Relaxed point defects in W2S13Bi3Al3 (P312)

Each is one defect in a periodic cell, named by the atoms that it adds and removes. Nearby atoms may have rearranged, and its site needn't be the most stable one. Unless it was free, the lattice is the bulk crystal's, which may come from another functional.

Al in place of one W atom (Al19Bi18S78W11, charge -2, atomic moments summing to 0.8 μB), relaxed in r2SCAN+rVV10:
126
Lattice="9.7643 5.6374 0 0 11.2748 0 0 0 25.9875" pbc="T T T"
Al 1.603 2.826 0.002
W 6.532 5.646 0
W 3.295 5.685 0.004
W 1.628 8.428 0
W 4.881 8.457 0
W 8.076 8.462 -0.001
W 6.491 11.282 0
W 9.724 11.321 0.001
W 4.957 14.123 0.004
W 8.132 14.088 0
S 3.299 3.777 1.502
S 1.622 6.55 1.529
S 4.91 6.597 1.541
S 8.152 6.581 1.526
S 0.003 9.36 1.537
S 3.25 9.353 1.548
S 6.486 9.409 1.537
S 9.732 9.411 1.509
S 1.626 12.178 1.489
S 4.853 12.219 1.515
S 8.103 12.231 1.54
S 6.543 3.78 1.551
S 2.162 3.743 4.797
S 5.422 5.614 4.814
S 2.17 7.508 4.815
S 8.675 7.511 4.817
S 5.411 9.377 4.813
S 8.673 11.249 4.806
S 2.164 11.255 4.793
S 5.425 13.143 4.812
S 8.668 15.018 4.819
Bi 1.085 1.868 6.365
Bi 4.332 3.74 6.375
Bi 1.077 5.616 6.37
Bi 7.589 5.625 6.387
Bi 4.335 7.503 6.384
Bi 1.085 9.388 6.38
Bi 7.589 9.384 6.384
Bi 4.328 11.26 6.373
Bi 7.589 13.135 6.384
S 3.247 5.628 8.309
S 0 7.509 8.311
S 6.505 7.512 8.315
S 3.253 9.388 8.307
S 9.761 9.383 8.301
S 0 11.272 8.312
S 6.5 11.269 8.312
S 3.25 13.144 8.311
S 6.504 15.024 8.308
Al 0.004 0.012 10.459
Al 3.26 1.892 10.457
Al 0.004 3.77 10.451
Al 6.515 3.771 10.458
Al 3.26 5.652 10.457
Al 0.004 7.531 10.458
Al 6.513 7.531 10.462
Al 3.259 9.408 10.456
Al 6.515 11.289 10.459
S 2.172 3.774 11.375
S 5.428 5.651 11.379
S 2.174 7.531 11.378
S 8.683 7.532 11.377
S 5.426 9.412 11.379
S 2.174 11.288 11.377
S 8.685 11.287 11.375
S 5.429 13.17 11.379
S 8.681 15.047 11.38
S 1.08 1.867 14.613
S 4.338 3.744 14.609
S 1.08 5.621 14.609
S 7.59 5.622 14.61
S 4.335 7.503 14.608
S 1.083 9.382 14.61
S 7.592 9.381 14.613
S 4.336 11.259 14.61
S 7.589 13.141 14.609
Al 3.25 5.624 15.528
Al 6.503 7.503 15.528
Al 3.251 9.382 15.531
Al 9.76 9.384 15.536
Al 6.505 11.262 15.531
Al 3.251 13.142 15.531
Al 9.759 13.14 15.526
Al 6.504 15.02 15.531
Al 9.759 16.899 15.531
S 0.005 0.013 17.678
S 3.26 1.889 17.677
S 0.008 3.768 17.686
S 6.515 3.764 17.681
S 3.255 5.641 17.674
S 0.003 7.522 17.673
S 6.515 7.519 17.676
S 3.258 9.405 17.681
S 6.509 11.288 17.678
Bi 2.177 3.769 19.623
Bi 5.425 5.644 19.605
Bi 2.175 7.531 19.602
Bi 8.689 7.538 19.615
Bi 5.431 9.409 19.602
Bi 2.178 11.292 19.613
Bi 8.684 11.287 19.606
Bi 5.425 13.177 19.617
Bi 8.686 15.047 19.602
S 1.09 1.898 21.188
S 4.35 3.778 21.197
S 1.084 5.648 21.173
S 7.595 5.645 21.168
S 4.343 7.535 21.17
S 1.099 9.413 21.174
S 7.606 9.416 21.181
S 4.346 11.282 21.177
S 7.598 13.179 21.175
S 6.541 3.779 24.439
S 4.912 6.586 24.45
S 3.25 9.35 24.436
S 6.476 9.41 24.448
S 9.757 14.994 24.448
S 3.283 3.773 24.5
S 1.628 6.557 24.463
S 8.155 6.589 24.458
S 9.733 9.411 24.48
S 1.631 12.163 24.485
S 4.86 12.232 24.472
S 8.109 12.222 24.45
W 3.264 11.189 25.984
W 9.74 16.85 25.984

Bi in place of one S atom (Al18Bi19S77W12, charge -1), relaxed in r2SCAN+rVV10:
126
Lattice="9.7643 5.6374 0 0 11.2748 0 0 0 25.9875" pbc="T T T"
S 1.6 0.992 1.421
S 3.237 3.788 1.465
S 6.491 3.785 1.482
S 1.611 6.606 1.473
S 4.867 6.608 1.477
S 8.123 6.602 1.468
S 3.244 9.423 1.463
S 6.5 9.421 1.474
S 9.753 9.425 1.472
S 4.859 12.24 1.473
S 8.121 12.242 1.484
S 9.752 15.066 1.473
Bi 2.218 11.149 4.275
S 2.176 3.815 4.886
S 5.434 5.57 4.897
S 2.184 7.354 4.93
S 8.584 7.517 4.863
S 5.507 9.291 4.905
S 5.505 13.145 4.923
S 8.595 14.947 4.921
S 8.695 11.232 5.026
Bi 1.093 1.801 6.237
Bi 1.098 9.334 6.375
Bi 4.343 11.204 6.387
Bi 4.332 3.688 6.469
Bi 7.611 5.593 6.479
Bi 4.351 7.461 6.465
Bi 1.089 5.565 6.647
Bi 7.611 9.339 6.585
Bi 7.597 13.104 6.62
S 3.255 9.347 8.342
S 0.035 11.234 8.324
S 3.234 13.09 8.326
S 6.49 3.762 8.406
S 3.316 5.594 8.426
S 6.497 7.448 8.42
S 0.033 3.651 8.455
S 0.009 7.468 8.486
S 6.517 11.227 8.477
Al 0.016 0.012 10.464
Al 3.277 1.896 10.464
Al 3.276 9.407 10.485
Al 0.01 3.789 10.585
Al 6.528 3.773 10.555
Al 3.273 5.651 10.571
Al 0.009 7.508 10.617
Al 6.529 7.532 10.562
Al 6.551 11.288 10.608
S 2.189 11.289 11.398
S 2.205 3.76 11.466
S 5.446 5.648 11.489
S 2.205 7.538 11.479
S 8.698 7.508 11.461
S 5.426 9.4 11.475
S 5.428 13.179 11.462
S 8.694 15.065 11.465
S 8.702 11.277 11.57
S 1.083 1.876 14.604
S 4.341 3.754 14.613
S 1.087 5.63 14.613
S 7.59 5.63 14.613
S 4.337 7.512 14.613
S 1.086 9.39 14.607
S 7.593 9.387 14.613
S 4.337 11.267 14.605
S 7.59 13.153 14.614
Al -0.001 3.751 15.505
Al 3.256 5.632 15.505
Al -0.001 7.512 15.5
Al 6.506 7.509 15.505
Al 3.253 9.391 15.506
Al 6.506 11.268 15.5
Al 3.253 13.149 15.496
Al 6.506 15.03 15.512
Al 9.763 16.908 15.496
S 0.004 0.014 17.654
S 3.258 1.892 17.655
S 0.003 3.772 17.666
S 6.512 3.774 17.673
S 3.261 5.654 17.662
S 0.005 7.53 17.658
S 6.51 7.53 17.662
S 3.257 9.411 17.667
S 6.512 11.288 17.658
Bi 2.178 3.777 19.538
Bi 5.428 5.657 19.548
Bi 2.176 7.536 19.545
Bi 8.683 7.531 19.54
Bi 5.428 9.413 19.543
Bi 2.172 11.292 19.542
Bi 8.684 11.295 19.543
Bi 5.429 13.171 19.544
Bi 8.687 15.052 19.541
S 1.086 1.91 21.112
S 4.355 3.777 21.117
S 1.087 5.648 21.115
S 7.597 5.646 21.117
S 4.34 7.547 21.12
S 1.1 9.416 21.118
S 7.609 9.415 21.114
S 4.339 11.286 21.117
S 7.596 13.184 21.116
S 1.615 0.964 24.375
S 3.242 3.796 24.385
S 6.496 3.784 24.392
S 1.614 6.613 24.395
S 4.874 6.598 24.394
S 8.117 6.612 24.389
S 3.242 9.419 24.382
S 6.489 9.427 24.394
S 9.741 9.435 24.377
S 8.123 12.238 24.4
S 4.876 12.251 24.393
S 9.737 15.053 24.391
W 1.608 2.863 25.9
W 4.866 2.85 25.926
W 3.241 5.67 25.926
W 6.495 5.663 25.929
W 9.742 5.664 25.909
W 1.611 8.487 25.924
W 4.871 8.481 25.921
W 8.124 8.487 25.923
W 3.242 11.302 25.912
W 6.494 11.302 25.931
W 9.748 11.305 25.928
W 8.118 14.118 25.933

Bi in place of one W atom (Al18Bi19S78W11, charge -1), relaxed in r2SCAN+rVV10:
126
Lattice="9.7643 5.6374 0 0 11.2748 0 0 0 25.9875" pbc="T T T"
Bi 1.599 2.828 0
W 5.011 2.892 0.005
W 3.375 5.698 0.008
W 6.584 5.673 -0.001
W 1.631 8.369 0.001
W 4.876 8.449 -0.001
W 6.436 11.315 0
W 9.635 11.344 0.004
W 8.134 14.1 0.002
S 1.623 6.5 1.519
S 4.972 6.62 1.548
S 8.199 6.609 1.508
S 0.012 9.297 1.544
S 6.418 9.443 1.541
S 4.819 12.238 1.511
S 8.04 12.275 1.549
S 6.594 3.819 1.557
S 3.51 3.892 1.587
S 3.246 9.289 1.554
S 9.501 9.543 1.591
S 1.63 11.929 1.568
S 2.154 3.738 4.829
S 5.423 5.613 4.832
S 2.167 7.509 4.831
S 8.677 7.509 4.838
S 5.41 9.377 4.836
S 2.171 11.25 4.84
S 8.674 11.253 4.829
S 5.422 13.141 4.83
S 8.669 15.017 4.833
Bi 1.08 1.863 6.404
Bi 4.332 3.741 6.396
Bi 1.079 5.621 6.393
Bi 7.59 5.622 6.401
Bi 4.332 7.5 6.4
Bi 1.081 9.38 6.407
Bi 7.589 9.381 6.404
Bi 4.335 11.257 6.407
Bi 7.588 13.137 6.398
S 3.248 5.624 8.31
S 6.505 7.506 8.312
S 3.253 9.382 8.308
S 9.761 9.386 8.305
S 6.508 11.267 8.316
S 3.251 13.143 8.315
S 9.76 13.14 8.314
S 6.505 15.022 8.306
S 9.76 16.902 8.314
Al 0.004 0.013 10.463
Al 3.26 1.892 10.463
Al 0.005 3.772 10.457
Al 6.514 3.771 10.457
Al 3.26 5.651 10.458
Al 0.004 7.53 10.462
Al 6.513 7.531 10.461
Al 3.26 9.408 10.459
Al 6.515 11.29 10.464
S 2.174 3.772 11.373
S 5.429 5.649 11.373
S 2.175 7.53 11.375
S 8.684 7.532 11.373
S 5.429 9.41 11.375
S 2.175 11.286 11.375
S 8.686 11.286 11.376
S 5.43 13.17 11.378
S 8.682 15.046 11.376
S 1.08 1.867 14.614
S 4.337 3.744 14.611
S 1.079 5.622 14.613
S 7.589 5.622 14.614
S 4.334 7.504 14.611
S 1.082 9.382 14.615
S 7.592 9.381 14.612
S 4.335 11.259 14.611
S 7.589 13.141 14.613
Al 3.25 5.623 15.524
Al 6.504 7.503 15.526
Al 3.251 9.382 15.53
Al 9.759 9.382 15.531
Al 6.504 11.259 15.525
Al 3.251 13.14 15.524
Al 9.759 13.14 15.527
Al 6.505 15.019 15.529
Al 9.76 16.898 15.528
S 0.005 0.015 17.677
S 3.26 1.89 17.673
S 0.004 3.768 17.683
S 6.517 3.768 17.681
S 3.258 5.648 17.672
S 0.004 7.527 17.676
S 6.516 7.528 17.674
S 3.259 9.406 17.682
S 6.513 11.281 17.674
Bi 2.178 3.776 19.584
Bi 5.43 5.651 19.58
Bi 2.177 7.529 19.587
Bi 8.686 7.534 19.594
Bi 5.429 9.409 19.59
Bi 2.176 11.291 19.59
Bi 8.686 11.29 19.586
Bi 5.433 13.17 19.583
Bi 8.688 15.051 19.586
S 4.357 3.773 21.15
S 1.091 1.906 21.158
S 1.086 5.646 21.152
S 7.593 5.647 21.155
S 4.343 7.534 21.156
S 1.101 9.412 21.156
S 7.605 9.414 21.16
S 4.344 11.285 21.157
S 7.599 13.18 21.152
S 6.591 3.816 24.433
S 3.497 3.894 24.421
S 4.972 6.608 24.443
S 0.003 9.291 24.44
S 3.245 9.285 24.431
S 6.408 9.445 24.44
S 9.505 9.549 24.396
S 1.638 11.919 24.399
S 8.046 12.267 24.446
S 1.629 6.505 24.479
S 8.2 6.617 24.469
S 4.827 12.252 24.476
W 8.014 8.53 25.983
W 0.006 11.136 25.98
W 3.253 11.119 25.983

W in place of one S atom (Al18Bi18S77W13, charge +2), loosely relaxed in r2SCAN+rVV10:
126
Lattice="9.7643 5.6374 0 0 11.2748 0 0 0 25.9875" pbc="T T T"
W 0.242 0.452 0.102
W 1.89 3.26 0.113
W 5.142 3.465 0.126
W 0.299 6.086 0.087
W 3.502 6.101 0.093
W 6.799 6.095 0.096
W 1.885 8.874 0.1
W 5.146 8.901 0.123
W 8.407 8.864 0.095
W 3.351 11.619 0.147
W 6.965 11.608 0.117
W 8.396 14.533 0.118
W 5.181 12.662 1.533
S 0.27 4.195 1.627
S 1.894 7.015 1.619
S 5.149 7.027 1.633
S 8.402 7.014 1.634
S 0.252 9.833 1.635
S 1.835 1.392 1.677
S 6.798 4.249 1.672
S 3.485 4.254 1.666
S 3.491 9.786 1.681
S 6.812 9.786 1.672
S 8.47 12.652 1.667
S 5.211 12.742 3.898
S 5.212 5.247 4.733
S 5.259 9.021 4.713
S 1.914 10.925 4.695
S 8.453 10.906 4.744
S 8.465 14.67 4.706
S 1.999 3.375 4.768
S 1.971 7.183 4.76
S 8.484 7.211 4.889
Bi 4.154 10.982 5.986
Bi 7.289 12.803 6.086
Bi 4.19 3.325 6.206
Bi 0.878 5.279 6.255
Bi 4.143 7.164 6.283
Bi 0.872 9.044 6.313
Bi 7.388 5.28 6.366
Bi 0.899 1.521 6.452
Bi 7.374 9.074 6.5
S 3.125 5.143 8.008
S 3.141 9.193 7.99
S 9.381 12.784 7.997
S 6.288 7.146 8.214
S 9.589 9.074 8.214
S 6.236 10.994 8.17
S 3.112 12.776 8.183
S 6.319 14.661 8.172
S 9.554 16.544 8.216
Al 3.105 5.255 10.212
Al 3.098 9.119 10.188
Al 9.516 12.829 10.195
Al 6.317 10.966 10.327
Al 3.083 12.832 10.34
Al 6.325 14.702 10.334
Al 6.326 7.198 10.385
Al 9.58 9.07 10.389
Al 9.584 16.591 10.385
S 1.984 7.19 10.927
S 2.007 3.458 11.217
S 5.218 5.309 11.21
S 5.211 9.085 11.202
S 2.011 10.928 11.206
S 8.501 10.981 11.205
S 8.509 14.683 11.208
S 8.497 7.198 11.28
S 5.245 12.84 11.262
S 1.048 1.822 14.678
S 4.306 3.699 14.684
S 1.051 5.583 14.673
S 7.558 5.58 14.687
S 4.303 7.46 14.682
S 1.052 9.338 14.683
S 7.56 9.339 14.677
S 4.303 11.216 14.684
S 7.556 13.097 14.683
Al 3.219 5.58 15.597
Al 6.473 7.462 15.6
Al 3.22 9.339 15.606
Al 9.73 9.342 15.595
Al 6.473 11.219 15.599
Al 3.22 13.096 15.599
Al 9.729 13.097 15.596
Al 6.473 14.974 15.603
Al 9.731 16.854 15.601
S 0.01 0.005 17.757
S 3.236 1.895 17.755
S 0.001 3.781 17.753
S 6.513 3.784 17.76
S 3.253 5.644 17.753
S 6.49 7.542 17.756
S 3.256 9.417 17.764
S 6.51 11.276 17.755
S 9.751 13.171 17.752
Bi 2.168 7.542 19.62
Bi 8.678 7.537 19.609
Bi 5.425 13.18 19.611
Bi 2.168 3.789 19.66
Bi 5.426 5.665 19.651
Bi 5.419 9.426 19.678
Bi 2.177 11.297 19.67
Bi 8.685 11.303 19.652
Bi 8.681 15.06 19.659
S 1.063 1.905 21.222
S 4.353 3.769 21.217
S 1.087 5.67 21.235
S 7.597 5.669 21.226
S 4.318 7.537 21.229
S 1.095 9.405 21.229
S 7.612 9.405 21.221
S 7.574 13.179 21.219
S 4.35 11.32 21.254
S 1.868 1.391 24.545
S 3.478 4.227 24.534
S 6.805 4.22 24.532
S 1.898 7.029 24.522
S 8.407 7.016 24.527
S 3.514 9.801 24.544
S 6.769 9.789 24.535
S 8.452 12.676 24.53
S 0.274 4.186 24.558
S 5.155 7.032 24.572
S 0.249 9.837 24.576
S 5.149 12.652 24.838

W in place of one S atom (Al18Bi18S77W13, charge -2), loosely relaxed in r2SCAN+rVV10:
126
Lattice="9.7643 5.6374 0 0 11.2748 0 0 0 25.9875" pbc="T T T"
S 1.598 0.984 1.466
S 3.237 3.779 1.501
S 6.494 3.783 1.515
S 1.609 6.597 1.505
S 4.868 6.598 1.522
S 8.124 6.595 1.495
S 3.239 9.42 1.51
S 6.504 9.418 1.51
S 9.754 9.418 1.505
S 4.86 12.237 1.515
S 8.123 12.244 1.515
S 9.757 15.065 1.499
S 2.306 11.314 4.376
S 8.591 14.924 4.725
S 2.162 7.415 4.765
S 8.547 7.414 4.77
S 5.443 9.181 4.788
S 2.402 4.003 4.878
S 8.667 11.184 4.884
S 5.534 13.418 4.877
S 5.394 5.531 5.188
Bi 1.292 1.78 6.131
Bi 1.241 9.644 6.104
Bi 4.232 11.357 6.191
Bi 7.723 5.55 6.381
Bi 4.263 7.542 6.419
Bi 7.575 9.29 6.437
Bi 1.072 5.645 6.483
Bi 7.641 13.118 6.467
Bi 4.237 3.528 6.763
S 0.085 3.571 8.237
S 0.11 7.686 8.325
S 6.388 11.214 8.257
S 3.229 5.63 8.435
S 6.498 7.428 8.37
W 2.295 11.453 8.423
S 6.565 14.991 8.424
S 3.17 9.341 8.714
S 0.031 11.178 8.727
Al 3.155 12.947 10.262
Al 0.075 3.739 10.403
Al 6.49 11.311 10.419
Al 0.033 7.545 10.474
Al 6.524 7.522 10.519
Al 3.233 5.628 10.587
Al 6.528 15 10.576
Al 3.254 9.511 10.868
Al 0.1 11.305 10.885
S 8.699 11.265 11.262
S 2.187 3.713 11.377
S 5.401 13.135 11.37
S 5.44 5.643 11.458
S 8.685 7.607 11.485
S 5.515 9.433 11.488
S 2.144 7.47 11.55
S 8.662 14.971 11.553
S 2.157 11.245 11.903
S 1.07 1.882 14.626
S 4.335 3.747 14.578
S 1.066 5.619 14.604
S 7.593 5.627 14.59
S 4.333 7.514 14.586
S 1.07 9.368 14.628
S 7.594 9.396 14.62
S 4.348 11.261 14.626
S 7.588 13.132 14.608
Al 3.247 5.627 15.467
Al 6.503 7.508 15.473
Al 3.244 9.383 15.489
Al 9.756 9.392 15.517
Al 6.508 11.268 15.516
Al 9.751 13.132 15.507
Al 3.252 13.15 15.478
Al 6.502 15.021 15.476
Al 9.758 16.899 15.486
S 3.265 1.897 17.643
S 6.514 3.771 17.642
S 3.26 5.65 17.629
S 6.516 7.53 17.636
S -0.001 0.015 17.65
S 3.266 9.403 17.657
S 9.761 9.418 17.682
S 6.526 11.286 17.677
S 9.76 13.15 17.67
Bi 2.181 3.778 19.535
Bi 5.431 5.66 19.53
Bi 2.177 7.528 19.534
Bi 8.683 7.537 19.544
Bi 5.439 9.41 19.546
Bi 2.179 11.298 19.522
Bi 5.433 13.174 19.542
Bi 8.684 15.049 19.536
Bi 8.684 11.292 19.587
S 1.092 1.911 21.11
S 4.36 3.787 21.116
S 1.103 5.646 21.132
S 7.589 5.644 21.115
S 4.34 7.537 21.118
S 1.104 9.417 21.104
S 7.608 9.407 21.145
S 4.344 11.288 21.113
S 7.59 13.194 21.135
S 1.62 0.959 24.41
S 3.243 3.789 24.422
S 6.495 3.78 24.424
S 1.617 6.606 24.428
S 4.871 6.598 24.435
S 8.116 6.608 24.419
S 3.245 9.416 24.424
S 6.485 9.422 24.435
S 9.742 9.427 24.413
S 4.873 12.244 24.433
S 8.122 12.234 24.435
S 9.743 15.049 24.422
W 1.61 2.851 25.937
W 9.745 5.662 25.939
W 4.869 2.844 25.962
W 3.241 5.662 25.964
W 6.494 5.658 25.96
W 1.615 8.479 25.957
W 4.868 8.477 25.969
W 8.123 8.481 25.956
W 3.241 11.299 25.956
W 6.494 11.3 25.968
W 9.75 11.3 25.959
W 8.12 14.119 25.963

W in place of one S atom (Al18Bi18S77W13, charge -4), loosely relaxed in r2SCAN+rVV10:
126
Lattice="9.7643 5.6374 0 0 11.2748 0 0 0 25.9875" pbc="T T T"
W 0.035 0.158 0.004
W 1.704 2.923 0
W 3.396 5.717 0.045
W 6.61 5.722 0.042
W 1.763 8.568 0.038
W 8.232 8.575 0.018
W 8.304 14.196 0.002
W 4.99 8.55 0.074
W 5.006 14.139 0.068
W 5.022 11.628 1.357
S 0.119 3.9 1.531
S 0.11 9.537 1.547
S 1.613 1.093 1.563
S 3.38 3.787 1.571
S 1.787 6.679 1.566
S 4.999 6.659 1.593
S 8.2 6.7 1.572
S 3.376 9.556 1.609
S 6.627 9.571 1.579
S 8.395 12.359 1.55
S 6.628 15.073 1.568
S 5.284 12.439 3.472
S 5.332 8.981 4.804
S 1.862 11.028 4.761
S 2.028 3.574 4.915
S 5.289 5.357 4.885
S 8.581 11.076 4.946
S 8.512 14.804 4.889
S 2.053 7.334 4.958
S 8.597 7.405 4.966
Bi 4.459 11.552 5.748
Bi 7.454 5.421 6.353
Bi 1.046 1.632 6.451
Bi 4.253 3.379 6.506
Bi 0.961 5.421 6.518
Bi 4.225 7.297 6.523
Bi 0.96 9.208 6.506
Bi 7.37 9.251 6.473
Bi 7.289 12.917 6.507
S 3.239 9.385 8.231
S 6.422 7.328 8.401
S 9.626 9.181 8.383
S 6.319 11.141 8.42
S 3.187 12.934 8.435
S 9.662 12.989 8.448
S 6.415 14.899 8.405
S 9.622 16.752 8.396
S 3.137 5.471 8.487
Al 3.207 9.37 10.379
Al 3.21 1.894 10.544
Al 6.457 7.499 10.528
Al 9.731 9.38 10.516
Al 6.495 11.273 10.534
Al 6.458 15 10.535
Al 9.731 16.885 10.523
Al 3.198 5.64 10.593
Al 9.749 13.135 10.562
S 8.638 7.495 11.45
S 5.357 9.376 11.415
S 2.138 11.23 11.422
S 2.102 3.743 11.519
S 5.392 5.614 11.487
S 2.153 7.554 11.488
S 8.656 11.24 11.493
S 5.387 13.14 11.505
S 8.632 15.014 11.473
S 1.062 1.897 14.593
S 4.324 3.771 14.614
S 7.573 5.648 14.587
S 1.068 5.656 14.614
S 4.329 7.521 14.565
S 1.064 9.406 14.56
S 7.574 9.413 14.605
S 4.319 11.293 14.583
S 7.577 13.17 14.62
Al 3.232 1.889 15.502
Al 6.495 3.78 15.521
Al 9.745 5.64 15.475
Al 3.248 5.663 15.508
Al 6.484 7.523 15.495
Al 3.232 9.399 15.458
Al 9.745 9.411 15.512
Al 6.481 11.289 15.512
Al 9.755 13.184 15.513
S 0.021 0.035 17.628
S 6.509 7.582 17.648
S 3.262 9.436 17.613
S 3.248 1.915 17.654
S 6.516 3.808 17.676
S 3.265 5.688 17.66
S 0.007 7.57 17.665
S 9.763 9.441 17.668
S 6.498 11.318 17.663
Bi 2.17 3.816 19.575
Bi 5.436 5.719 19.572
Bi 2.186 7.604 19.558
Bi 8.69 7.56 19.573
Bi 5.399 9.471 19.606
Bi 2.184 11.317 19.588
Bi 8.672 11.338 19.574
Bi 5.416 13.212 19.588
Bi 8.693 15.118 19.576
S 4.349 3.841 21.145
S 1.078 5.706 21.13
S 7.582 13.233 21.139
S 1.086 1.977 21.16
S 7.582 5.695 21.17
S 4.329 7.58 21.168
S 1.086 9.448 21.164
S 7.614 9.472 21.152
S 4.35 11.38 21.219
S 8.455 12.43 24.323
S 1.571 1.132 24.353
S 3.398 3.823 24.5
S 6.606 3.826 24.491
S 0.105 3.892 24.46
S 1.835 6.701 24.47
S 5.001 6.671 24.517
S 8.175 6.701 24.47
S 0.135 9.536 24.481
S 3.365 9.451 24.466
S 6.612 9.461 24.466
S 4.995 12.189 24.673
W 3.023 11.363 25.925
W 6.993 11.397 25.893
W 0.202 5.795 25.97

W in place of one S atom (Al18Bi18S77W13, charge +1, atomic moments summing to 0.7 μB), loosely relaxed in r2SCAN+rVV10:
126
Lattice="9.7643 5.6374 0 0 11.2748 0 0 0 25.9875" pbc="T T T"
W 0.243 0.452 0.082
W 1.898 3.256 0.096
W 5.146 3.461 0.095
W 0.305 6.086 0.069
W 3.504 6.098 0.078
W 6.802 6.092 0.079
W 1.889 8.87 0.081
W 5.149 8.906 0.103
W 8.409 8.862 0.075
W 3.342 11.61 0.098
W 6.977 11.603 0.076
W 8.396 14.529 0.099
W 5.174 12.636 1.487
S 0.275 4.193 1.609
S 3.497 4.248 1.646
S 6.794 4.244 1.65
S 1.897 7.015 1.608
S 5.152 7.029 1.617
S 8.404 7.013 1.615
S 0.254 9.83 1.616
S 6.817 9.794 1.648
S 8.468 12.644 1.642
S 1.844 1.382 1.651
S 3.491 9.794 1.654
S 5.21 12.674 3.755
S 5.248 9.036 4.745
S 1.936 10.93 4.725
S 8.441 14.675 4.733
S 2.017 3.364 4.785
S 5.232 5.232 4.752
S 1.972 7.17 4.786
S 8.489 7.212 4.845
S 8.447 10.925 4.779
Bi 4.169 11.01 6.111
Bi 7.249 12.823 6.219
Bi 4.227 3.285 6.301
Bi 0.885 5.261 6.299
Bi 7.393 5.292 6.333
Bi 4.152 7.142 6.315
Bi 0.86 9.041 6.329
Bi 0.899 1.525 6.399
Bi 7.38 9.071 6.433
S 3.101 5.215 8.125
S 3.115 9.153 8.061
S 9.455 12.795 8.098
S 6.304 7.16 8.227
S 9.576 9.058 8.225
S 6.26 10.972 8.2
S 3.084 12.788 8.218
S 6.334 14.699 8.219
S 9.561 16.554 8.227
Al 3.094 9.133 10.249
Al 3.092 5.324 10.297
Al 9.557 12.861 10.274
Al 6.335 7.222 10.385
Al 9.586 9.098 10.388
Al 6.33 10.986 10.356
Al 3.082 12.865 10.374
Al 6.333 14.74 10.382
Al 9.588 16.618 10.385
S 1.993 7.24 11.098
S 5.228 9.109 11.237
S 2.008 10.966 11.244
S 8.507 10.998 11.245
S 2.001 3.481 11.26
S 5.233 5.346 11.265
S 8.504 7.224 11.293
S 5.251 12.865 11.285
S 8.514 14.722 11.259
S 1.043 1.816 14.671
S 4.301 3.696 14.673
S 1.046 5.578 14.664
S 7.554 5.574 14.675
S 4.298 7.456 14.67
S 1.047 9.333 14.669
S 7.554 9.334 14.67
S 4.298 11.211 14.676
S 7.553 13.093 14.673
Al 3.215 5.577 15.581
Al 6.468 7.456 15.583
Al 3.214 9.333 15.589
Al 9.726 9.337 15.58
Al 6.469 11.215 15.584
Al 3.216 13.093 15.584
Al 9.725 13.094 15.581
Al 6.469 14.971 15.587
Al 9.726 16.849 15.584
S 3.23 1.883 17.74
S 6.503 3.768 17.746
S 3.244 5.63 17.737
S 6.481 7.528 17.74
S 3.248 9.404 17.747
S 9.758 9.406 17.737
S 6.501 11.264 17.74
S 9.744 13.158 17.737
S 9.763 16.903 17.742
Bi 2.16 3.773 19.644
Bi 5.415 5.648 19.635
Bi 2.161 7.525 19.608
Bi 8.67 7.529 19.594
Bi 2.171 11.287 19.649
Bi 8.674 11.286 19.635
Bi 5.415 13.162 19.601
Bi 8.67 15.044 19.644
Bi 5.413 9.416 19.659
S 1.054 1.891 21.201
S 4.345 3.754 21.201
S 1.077 5.654 21.217
S 7.588 5.659 21.206
S 4.313 7.526 21.21
S 1.088 9.394 21.208
S 7.603 9.393 21.202
S 4.34 11.304 21.235
S 7.565 13.163 21.202
S 1.856 1.396 24.517
S 0.278 4.185 24.543
S 3.478 4.23 24.515
S 6.811 4.221 24.511
S 1.904 7.025 24.506
S 8.407 7.013 24.509
S 3.515 9.786 24.514
S 6.774 9.779 24.509
S 8.467 12.68 24.504
S 5.157 7.03 24.559
S 0.251 9.834 24.56
S 5.152 12.65 24.784
